Relaxed structures from a DFT study of Ag on Pt's site at the top of the slip by 1/6[11-2] on (111) in Pt (Fm-3m)

They can include metastable forms and reference structures, such as a clean host or a free molecule. Learned potentials proposed many of the starting structures, and made any amorphous part.

A guest at one site (AgPt119), relaxed in r2SCAN with the slip held:
120
Lattice="8.3613 -4.8274 0 0 9.6548 0 -0.1672 1.5126 22.8473" pbc="T T T"
Pt 5.573 -1.609 1.09
Pt 1.394 0.805 1.093
Pt 4.18 0.805 1.093
Pt 6.968 0.805 1.09
Pt -0.001 3.219 1.094
Pt 2.787 3.217 1.094
Pt 5.575 3.219 1.094
Pt 1.393 5.631 1.09
Pt 4.181 5.631 1.091
Pt 6.968 5.633 1.09
Pt 0.001 8.046 1.09
Pt 2.787 8.045 1.092
Pt 4.181 -0.803 3.367
Pt 6.973 -0.807 3.362
Pt 0.002 1.608 3.367
Pt 2.787 1.609 3.376
Pt 5.572 1.607 3.368
Pt 1.396 4.022 3.368
Pt 4.178 4.022 3.369
Pt 6.962 4.02 3.362
Pt 0 6.437 3.366
Pt 2.787 6.442 3.362
Pt 5.574 6.436 3.366
Pt 1.393 8.853 3.366
Pt 6.972 -2.417 5.638
Pt 2.788 0.001 5.649
Pt 5.584 -0.007 5.627
Pt 1.396 2.414 5.65
Pt 6.963 2.411 5.639
Pt 0.004 4.827 5.64
Pt 2.787 4.839 5.628
Pt 5.57 4.826 5.64
Pt 1.392 7.246 5.639
Pt 4.182 7.245 5.64
Pt -0.009 9.649 5.625
Pt 4.179 2.413 5.651
Pt 5.571 -1.604 7.905
Pt 1.393 0.804 7.914
Pt 4.181 0.803 7.917
Pt 6.964 0.807 7.903
Pt 0.004 3.217 7.915
Pt 2.787 3.218 7.917
Pt 5.57 3.217 7.915
Pt 1.395 5.626 7.906
Pt 4.18 5.627 7.905
Pt 6.971 5.635 7.903
Pt 0.003 8.049 7.903
Pt 2.788 8.049 7.914
Pt 4.186 -0.811 10.215
Pt 6.971 -0.804 10.204
Pt -0.023 1.606 10.208
Ag 2.781 1.607 10.243
Pt 5.596 1.609 10.208
Pt 1.391 4.031 10.217
Pt 4.191 4.041 10.21
Pt 6.966 4.021 10.201
Pt 0.005 6.432 10.202
Pt 2.789 6.439 10.206
Pt 5.572 6.443 10.202
Pt 1.38 8.832 10.207
Pt 5.405 -1.715 12.548
Pt 8.2 -1.712 12.543
Pt 1.227 0.708 12.543
Pt 6.799 0.704 12.548
Pt 5.396 3.115 12.539
Pt 8.192 3.124 12.541
Pt 1.216 5.538 12.549
Pt 4.009 5.536 12.549
Pt 6.801 5.533 12.541
Pt 2.618 7.957 12.543
Pt 4.039 0.694 12.567
Pt 2.62 3.151 12.569
Pt 8.196 -3.311 14.846
Pt 6.796 -0.899 14.844
Pt 2.62 1.512 14.839
Pt 8.192 1.517 14.847
Pt 6.805 3.929 14.84
Pt 2.619 6.335 14.845
Pt 5.409 6.337 14.848
Pt 1.23 8.753 14.846
Pt 4.011 -0.91 14.858
Pt 5.408 1.518 14.855
Pt 1.218 3.928 14.859
Pt 4.019 3.924 14.856
Pt 6.801 -2.509 17.115
Pt 2.62 -0.096 17.116
Pt 5.406 -0.097 17.119
Pt 8.191 -0.094 17.118
Pt 1.227 2.316 17.116
Pt 4.011 2.315 17.119
Pt 6.801 2.32 17.116
Pt 2.619 4.731 17.121
Pt 5.41 4.73 17.117
Pt 8.196 4.732 17.112
Pt 1.227 7.144 17.115
Pt 4.014 7.141 17.118
Pt 5.407 -1.706 19.388
Pt 8.194 -1.705 19.389
Pt 1.227 0.708 19.387
Pt 4.012 0.708 19.389
Pt 6.8 0.708 19.387
Pt 2.619 3.122 19.39
Pt 5.407 3.122 19.39
Pt 8.194 3.122 19.385
Pt 1.226 5.535 19.39
Pt 4.014 5.535 19.39
Pt 6.802 5.535 19.386
Pt 2.62 7.948 19.388
Pt 8.194 -3.315 21.662
Pt 4.013 -0.901 21.661
Pt 6.801 -0.901 21.663
Pt 2.62 1.512 21.665
Pt 5.407 1.512 21.662
Pt 8.194 1.513 21.662
Pt 1.226 3.927 21.666
Pt 4.014 3.927 21.666
Pt 6.8 3.927 21.662
Pt 2.62 6.34 21.664
Pt 5.407 6.34 21.663
Pt 1.226 8.754 21.661

A guest at one site (AgPt119), relaxed in r2SCAN with the slip held:
120
Lattice="8.3613 -4.8274 0 0 9.6548 0 -0.1672 1.5126 22.8473" pbc="T T T"
Pt 5.58 -1.612 1.087
Pt 1.394 0.805 1.1
Pt 4.179 0.803 1.091
Pt 6.968 0.805 1.09
Pt 0.002 3.217 1.091
Pt 2.785 3.217 1.091
Pt 5.569 3.215 1.087
Pt 1.394 5.637 1.088
Pt 4.18 5.632 1.09
Pt 6.969 5.631 1.092
Pt 0 8.048 1.091
Pt 2.787 8.048 1.091
Pt 4.194 -0.812 3.353
Pt 6.974 -0.806 3.368
Pt 0.001 1.608 3.376
Pt 2.786 1.609 3.376
Pt 5.57 1.604 3.367
Pt 1.393 4.037 3.354
Pt 4.175 4.022 3.368
Pt 6.955 4.016 3.353
Pt -0.002 6.442 3.368
Pt 2.789 6.443 3.367
Pt 5.578 6.432 3.368
Pt 1.394 8.851 3.377
Pt 6.969 -2.415 5.647
Pt 2.79 -0.001 5.639
Pt 5.57 0.003 5.638
Pt 1.393 2.415 5.64
Pt 4.179 2.413 5.647
Pt 6.973 2.417 5.637
Pt 0 4.822 5.639
Pt 2.787 4.822 5.638
Pt 5.579 4.83 5.638
Pt 1.393 7.243 5.647
Pt 4.176 7.244 5.638
Pt -0.002 9.654 5.64
Pt 5.572 -1.607 7.906
Ag 1.396 0.805 7.939
Pt 4.188 0.805 7.91
Pt 6.968 0.804 7.904
Pt -0.005 3.224 7.912
Pt 2.791 3.224 7.912
Pt 5.576 3.22 7.904
Pt 1.394 5.629 7.906
Pt 4.18 5.632 7.904
Pt 6.961 5.633 7.911
Pt -0.002 8.039 7.911
Pt 2.79 8.038 7.91
Pt 4.172 -0.798 10.203
Pt 6.968 -0.804 10.209
Pt -0.02 1.614 10.227
Pt 2.811 1.623 10.227
Pt 5.581 1.609 10.205
Pt 1.394 4.011 10.205
Pt 4.183 4.028 10.207
Pt 6.973 4.026 10.202
Pt 0 6.432 10.207
Pt 2.787 6.437 10.209
Pt 5.57 6.438 10.206
Pt 1.388 8.831 10.227
Pt 5.409 -1.707 12.542
Pt 1.227 0.708 12.541
Pt 6.799 0.711 12.548
Pt 5.405 3.12 12.543
Pt 1.227 5.538 12.543
Pt 4.014 5.532 12.548
Pt 8.195 -1.696 12.558
Pt 4.013 0.703 12.554
Pt 2.615 3.124 12.555
Pt 8.192 3.122 12.551
Pt 6.8 5.534 12.551
Pt 2.628 7.945 12.558
Pt 8.195 -3.316 14.848
Pt 6.802 -0.901 14.848
Pt 2.618 1.511 14.849
Pt 5.405 1.512 14.847
Pt 8.194 1.515 14.847
Pt 4.011 3.924 14.848
Pt 6.797 3.924 14.848
Pt 2.621 6.341 14.848
Pt 5.409 6.339 14.847
Pt 1.226 8.756 14.847
Pt 4.018 -0.903 14.852
Pt 1.226 3.931 14.853
Pt 6.802 -2.511 17.117
Pt 2.619 -0.096 17.117
Pt 5.407 -0.097 17.115
Pt 8.194 -0.096 17.118
Pt 1.226 2.318 17.118
Pt 4.012 2.317 17.117
Pt 6.8 2.317 17.114
Pt 2.62 4.731 17.117
Pt 5.407 4.73 17.115
Pt 8.194 4.731 17.116
Pt 1.226 7.145 17.115
Pt 4.015 7.143 17.115
Pt 5.407 -1.706 19.386
Pt 8.194 -1.706 19.391
Pt 1.226 0.708 19.39
Pt 4.013 0.708 19.387
Pt 6.8 0.708 19.385
Pt 2.62 3.122 19.391
Pt 5.407 3.122 19.386
Pt 8.194 3.122 19.386
Pt 1.226 5.535 19.387
Pt 4.014 5.535 19.385
Pt 6.801 5.535 19.387
Pt 2.619 7.949 19.386
Pt 8.194 -3.315 21.664
Pt 4.013 -0.901 21.66
Pt 6.8 -0.9 21.664
Pt 2.62 1.513 21.664
Pt 5.407 1.514 21.66
Pt 8.194 1.512 21.66
Pt 1.226 3.925 21.664
Pt 4.014 3.927 21.663
Pt 6.801 3.926 21.66
Pt 2.62 6.339 21.66
Pt 5.407 6.341 21.66
Pt 1.226 8.752 21.664

A guest at one site (AgPt119), relaxed in r2SCAN with the slip held:
120
Lattice="8.3613 -4.8274 0 0 9.6548 0 -0.1672 1.5126 22.8473" pbc="T T T"
Pt 5.579 -1.614 1.094
Pt 1.393 0.805 1.096
Pt 4.196 0.796 1.076
Pt 6.975 0.803 1.093
Pt 0.001 3.217 1.096
Pt 2.786 3.218 1.096
Pt 5.569 3.213 1.094
Pt 1.394 5.649 1.077
Pt 4.174 5.631 1.093
Pt 6.952 5.624 1.077
Pt -0.002 8.052 1.093
Pt 2.789 8.052 1.093
Pt 4.178 -0.803 3.368
Pt 6.971 -0.806 3.375
Pt -0.007 1.606 3.357
Pt 2.794 1.606 3.356
Pt 5.572 1.61 3.369
Pt 1.394 4.03 3.358
Pt 4.178 4.022 3.375
Pt 6.971 4.024 3.369
Pt 0 6.434 3.369
Pt 2.787 6.434 3.369
Pt 5.576 6.438 3.369
Pt 1.393 8.854 3.374
Pt 6.962 -2.414 5.641
Pt 2.79 -0.004 5.641
Pt 5.575 -0.001 5.642
Ag 1.394 2.414 5.635
Pt 4.186 2.413 5.641
Pt 6.968 2.413 5.643
Pt -0.002 4.832 5.642
Pt 2.79 4.833 5.642
Pt 5.574 4.827 5.642
Pt 1.393 7.242 5.642
Pt 4.181 7.241 5.643
Pt -0.004 9.65 5.641
Pt 5.578 -1.612 7.912
Pt 1.394 0.801 7.916
Pt 4.179 0.806 7.904
Pt 6.972 0.802 7.912
Pt -0.004 3.221 7.918
Pt 2.79 3.22 7.918
Pt 5.571 3.216 7.912
Pt 1.394 5.63 7.905
Pt 4.177 5.629 7.912
Pt 6.97 5.633 7.904
Pt 0 8.05 7.912
Pt 2.787 8.05 7.911
Pt 4.171 -0.804 10.21
Pt 6.949 -0.793 10.227
Pt 0.003 1.611 10.203
Pt 2.784 1.611 10.203
Pt 5.569 1.616 10.21
Pt 1.394 4.02 10.205
Pt 4.2 4.033 10.227
Pt 6.977 4.025 10.209
Pt -0.003 6.428 10.212
Pt 2.79 6.428 10.211
Pt 5.58 6.443 10.21
Pt 1.394 8.829 10.227
Pt 8.195 -1.707 12.546
Pt 1.227 0.71 12.545
Pt 4.014 0.708 12.546
Pt 2.621 3.121 12.544
Pt 1.226 5.534 12.549
Pt 6.801 5.536 12.546
Pt 5.405 -1.705 12.551
Pt 6.799 0.708 12.555
Pt 5.408 3.122 12.554
Pt 8.194 3.122 12.551
Pt 4.013 5.536 12.555
Pt 2.619 7.947 12.554
Pt 8.195 -3.315 14.847
Pt 4.015 -0.902 14.848
Pt 6.803 -0.902 14.849
Pt 2.619 1.513 14.846
Pt 5.406 1.513 14.848
Pt 8.194 1.513 14.85
Pt 1.226 3.926 14.847
Pt 4.011 3.926 14.85
Pt 6.8 3.927 14.848
Pt 2.62 6.34 14.85
Pt 5.408 6.34 14.848
Pt 1.226 8.755 14.848
Pt 6.801 -2.51 17.115
Pt 2.62 -0.096 17.114
Pt 5.407 -0.096 17.114
Pt 8.194 -0.096 17.118
Pt 1.227 2.317 17.117
Pt 4.013 2.317 17.115
Pt 6.8 2.317 17.115
Pt 2.62 4.731 17.118
Pt 5.407 4.731 17.115
Pt 8.194 4.731 17.114
Pt 1.226 7.144 17.115
Pt 4.014 7.144 17.116
Pt 5.407 -1.705 19.385
Pt 8.194 -1.705 19.387
Pt 1.226 0.707 19.387
Pt 4.012 0.708 19.384
Pt 6.799 0.708 19.388
Pt 2.62 3.122 19.388
Pt 5.407 3.123 19.385
Pt 8.194 3.121 19.385
Pt 1.226 5.535 19.387
Pt 4.015 5.536 19.388
Pt 6.802 5.535 19.385
Pt 2.62 7.949 19.385
Pt 8.194 -3.313 21.661
Pt 4.014 -0.901 21.662
Pt 6.802 -0.902 21.661
Pt 2.62 1.514 21.661
Pt 5.412 1.51 21.658
Pt 8.196 1.512 21.661
Pt 1.226 3.926 21.666
Pt 4.012 3.925 21.661
Pt 6.8 3.926 21.662
Pt 2.618 6.339 21.661
Pt 5.402 6.337 21.658
Pt 1.226 8.759 21.658

A guest at one site (AgPt119), relaxed in r2SCAN with the slip held:
120
Lattice="8.3613 -4.8274 0 0 9.6548 0 -0.1672 1.5126 22.8473" pbc="T T T"
Pt 5.571 -1.608 1.093
Pt 1.388 0.802 1.082
Pt 4.187 0.802 1.082
Pt 6.965 0.806 1.092
Pt 0.002 3.217 1.099
Pt 2.787 3.225 1.083
Pt 5.572 3.217 1.098
Pt 1.393 5.629 1.093
Pt 4.181 5.629 1.093
Pt 6.971 5.634 1.092
Pt 0.003 8.047 1.092
Pt 2.787 8.048 1.098
Pt 4.184 -0.811 3.369
Pt 6.968 -0.804 3.369
Pt -0.006 1.609 3.369
Ag 2.787 1.608 3.366
Pt 5.58 1.609 3.368
Pt 1.391 4.029 3.369
Pt 4.183 4.029 3.369
Pt 6.967 4.023 3.369
Pt -0.001 6.437 3.369
Pt 2.787 6.437 3.37
Pt 5.575 6.437 3.369
Pt 1.39 8.844 3.369
Pt 6.972 -2.415 5.642
Pt 5.573 0.001 5.635
Pt 6.964 2.412 5.641
Pt 0.004 4.826 5.642
Pt 2.787 4.825 5.636
Pt 5.57 4.826 5.642
Pt 1.393 7.245 5.642
Pt 4.181 7.245 5.642
Pt 0.002 9.656 5.636
Pt 2.787 -0.005 5.65
Pt 1.389 2.416 5.651
Pt 4.185 2.416 5.65
Pt 5.569 -1.608 7.91
Pt 1.394 0.805 7.907
Pt 4.18 0.805 7.907
Pt 6.965 0.808 7.909
Pt -0.012 3.225 7.926
Pt 2.787 3.218 7.907
Pt 5.587 3.226 7.925
Pt 1.392 5.627 7.91
Pt 4.182 5.628 7.91
Pt 6.971 5.636 7.909
Pt 0.005 8.047 7.909
Pt 2.787 8.032 7.925
Pt 4.18 -0.803 10.212
Pt 6.966 -0.802 10.214
Pt 0.001 1.609 10.213
Pt 2.787 1.609 10.208
Pt 5.573 1.609 10.212
Pt 1.394 4.022 10.213
Pt 4.181 4.022 10.213
Pt 6.969 4.023 10.214
Pt 0.001 6.436 10.21
Pt 2.789 6.435 10.215
Pt 5.575 6.437 10.21
Pt 1.393 8.851 10.213
Pt 5.409 -1.706 12.548
Pt 1.227 0.708 12.548
Pt 4.013 0.708 12.548
Pt 6.802 0.707 12.547
Pt 2.62 3.122 12.549
Pt 8.192 3.122 12.547
Pt 1.227 5.536 12.549
Pt 4.012 5.537 12.549
Pt 6.799 5.535 12.548
Pt 8.195 -1.706 12.551
Pt 5.405 3.121 12.551
Pt 2.62 7.95 12.55
Pt 8.194 -3.315 14.847
Pt 4.014 -0.901 14.846
Pt 6.801 -0.901 14.847
Pt 2.62 1.512 14.849
Pt 5.407 1.512 14.847
Pt 8.194 1.513 14.845
Pt 1.226 3.926 14.849
Pt 4.013 3.926 14.849
Pt 6.8 3.926 14.847
Pt 2.62 6.34 14.848
Pt 5.407 6.34 14.845
Pt 1.226 8.754 14.846
Pt 6.8 -2.51 17.113
Pt 2.62 -0.097 17.116
Pt 5.406 -0.097 17.113
Pt 8.193 -0.096 17.115
Pt 1.226 2.318 17.115
Pt 4.013 2.317 17.115
Pt 6.801 2.317 17.113
Pt 2.62 4.73 17.115
Pt 5.408 4.731 17.115
Pt 8.195 4.731 17.113
Pt 1.226 7.144 17.113
Pt 4.014 7.144 17.113
Pt 5.407 -1.706 19.386
Pt 8.195 -1.706 19.385
Pt 1.227 0.71 19.385
Pt 4.013 0.71 19.385
Pt 6.804 0.705 19.382
Pt 2.62 3.122 19.39
Pt 5.406 3.121 19.385
Pt 8.194 3.122 19.386
Pt 1.227 5.535 19.385
Pt 4.013 5.534 19.385
Pt 6.797 5.533 19.382
Pt 2.62 7.953 19.382
Pt 8.181 -3.322 21.647
Pt 5.42 1.505 21.647
Pt 2.62 6.355 21.647
Pt 4.015 -0.897 21.663
Pt 6.804 -0.904 21.663
Pt 2.62 1.513 21.667
Pt 8.199 1.512 21.663
Pt 1.227 3.926 21.666
Pt 4.013 3.926 21.666
Pt 6.797 3.923 21.663
Pt 5.402 6.339 21.663
Pt 1.224 8.758 21.663

A guest at one site (AgPt119), relaxed in r2SCAN with the slip held:
120
Lattice="8.3613 -4.8274 0 0 9.6548 0 -0.1672 1.5126 22.8473" pbc="T T T"
Pt 5.574 -1.609 1.093
Ag 1.394 0.805 1.092
Pt 4.188 0.804 1.093
Pt 6.968 0.804 1.093
Pt -0.003 3.225 1.094
Pt 2.79 3.225 1.093
Pt 5.574 3.218 1.093
Pt 1.393 5.632 1.094
Pt 4.181 5.632 1.093
Pt 6.961 5.632 1.093
Pt -0.003 8.039 1.093
Pt 2.79 8.039 1.093
Pt 4.179 -0.803 3.363
Pt 6.971 -0.806 3.37
Pt -0.005 1.612 3.378
Pt 2.792 1.612 3.378
Pt 5.571 1.608 3.369
Pt 1.394 4.02 3.364
Pt 4.177 4.021 3.37
Pt 6.97 4.024 3.363
Pt 0 6.44 3.37
Pt 2.788 6.44 3.37
Pt 5.578 6.435 3.37
Pt 1.393 8.844 3.378
Pt 2.786 0 5.638
Pt 5.571 0.004 5.641
Pt 1.394 2.413 5.638
Pt 6.972 2.415 5.641
Pt -0.001 4.823 5.642
Pt 2.789 4.823 5.642
Pt 5.578 4.831 5.641
Pt 4.176 7.242 5.641
Pt 0.001 9.655 5.638
Pt 6.956 -2.406 5.657
Pt 4.193 2.421 5.657
Pt 1.394 7.226 5.657
Pt 5.57 -1.607 7.915
Pt 1.394 0.805 7.908
Pt 4.179 0.805 7.912
Pt 6.968 0.804 7.911
Pt 0 3.217 7.913
Pt 2.787 3.217 7.913
Pt 5.578 3.221 7.915
Pt 1.393 5.628 7.915
Pt 4.181 5.632 7.911
Pt 6.969 5.633 7.912
Pt 0.001 8.047 7.912
Pt 2.786 8.046 7.912
Pt 4.182 -0.805 10.209
Pt 6.968 -0.805 10.212
Pt 0 1.609 10.211
Pt 2.788 1.61 10.211
Pt 5.575 1.608 10.211
Pt 1.394 4.025 10.21
Pt 4.181 4.023 10.212
Pt 6.966 4.021 10.209
Pt 0 6.437 10.211
Pt 2.787 6.437 10.211
Pt 5.574 6.436 10.211
Pt 1.393 8.852 10.21
Pt 5.407 -1.705 12.547
Pt 8.195 -1.706 12.549
Pt 1.226 0.707 12.549
Pt 4.013 0.708 12.545
Pt 6.801 0.708 12.548
Pt 2.62 3.121 12.548
Pt 5.407 3.122 12.547
Pt 8.194 3.122 12.546
Pt 1.226 5.535 12.548
Pt 4.013 5.536 12.548
Pt 6.801 5.536 12.546
Pt 2.62 7.95 12.546
Pt 8.194 -3.315 14.847
Pt 4.014 -0.901 14.845
Pt 6.801 -0.901 14.847
Pt 2.62 1.512 14.846
Pt 5.407 1.513 14.844
Pt 8.194 1.513 14.845
Pt 1.226 3.926 14.847
Pt 4.013 3.926 14.847
Pt 6.801 3.926 14.845
Pt 2.62 6.34 14.845
Pt 5.407 6.341 14.845
Pt 1.226 8.753 14.847
Pt 6.801 -2.511 17.113
Pt 2.62 -0.095 17.113
Pt 5.411 -0.099 17.11
Pt 8.195 -0.097 17.113
Pt 1.226 2.317 17.118
Pt 4.012 2.316 17.113
Pt 6.801 2.317 17.114
Pt 2.619 4.73 17.113
Pt 5.403 4.728 17.11
Pt 8.194 4.733 17.113
Pt 1.226 7.149 17.11
Pt 4.013 7.144 17.114
Pt 5.41 -1.709 19.387
Pt 8.195 -1.706 19.391
Pt 1.226 0.709 19.391
Pt 4.026 0.701 19.372
Pt 6.805 0.707 19.387
Pt 2.619 3.122 19.391
Pt 5.404 3.118 19.387
Pt 8.192 3.126 19.387
Pt 4.009 5.534 19.387
Pt 6.788 5.528 19.372
Pt 1.226 5.55 19.372
Pt 2.621 7.954 19.387
Pt 8.188 -3.318 21.654
Pt 4.01 -0.899 21.663
Pt 6.803 -0.902 21.669
Pt 2.626 1.509 21.654
Pt 5.404 1.514 21.662
Pt 8.194 1.509 21.663
Pt 1.226 3.933 21.653
Pt 4.011 3.925 21.669
Pt 6.804 3.928 21.663
Pt 2.62 6.337 21.663
Pt 5.41 6.342 21.662
Pt 1.226 8.756 21.668
